Relaxed structures from a DFT study of the gas-phase protolysis WF6 + (CH3)2NNH2 → W(CH3N(CH3)NH)F5 + HF

They can include metastable forms and fragments. Learned potentials proposed many of the starting structures.

A free molecule (2 C, 5 F, 7 H, 2 N and 1 W atoms, singlet), relaxed in ωB97X-D3(BJ):
17
pbc="F F F"
W -1.616 -0.047 0.085
C 1.271 -1.234 -0.421
H 0.663 -1.875 -1.066
H 2.227 -1 -0.915
H 1.454 -1.738 0.538
N 0.536 0.015 -0.157
C 1.316 0.975 0.641
H 1.451 0.559 1.649
H 2.297 1.13 0.166
H 0.772 1.922 0.716
N -0.236 0.485 -1.208
H -0.001 1.381 -1.616
F -1.07 -0.859 1.716
F -1.64 -1.75 -0.644
F -3.313 -0.258 0.821
F -1.426 1.582 0.97
F -2.685 0.712 -1.274

The reactants' complex (2 C, 6 F, 8 H, 2 N and 1 W atoms, singlet), relaxed in ωB97X-D3(BJ):
19
pbc="F F F"
W 1.19 -1.338 0.155
F 2.565 -1.892 1.279
F 2.171 0.237 0.32
F 0.389 -1.143 1.839
F -0.453 -2.167 -0.213
F 1.325 -0.838 -1.634
F 1.747 -2.944 -0.597
C -0.78 0.75 -1.419
H -1.101 -0.156 -1.948
H 0.113 1.15 -1.907
H -1.593 1.491 -1.422
N -0.463 0.408 -0.014
C -0.042 1.642 0.692
H -0.888 2.343 0.694
H 0.235 1.392 1.724
H 0.822 2.08 0.184
N -1.722 0.038 0.589
H -1.506 -0.227 1.546
H -2.008 -0.825 0.135
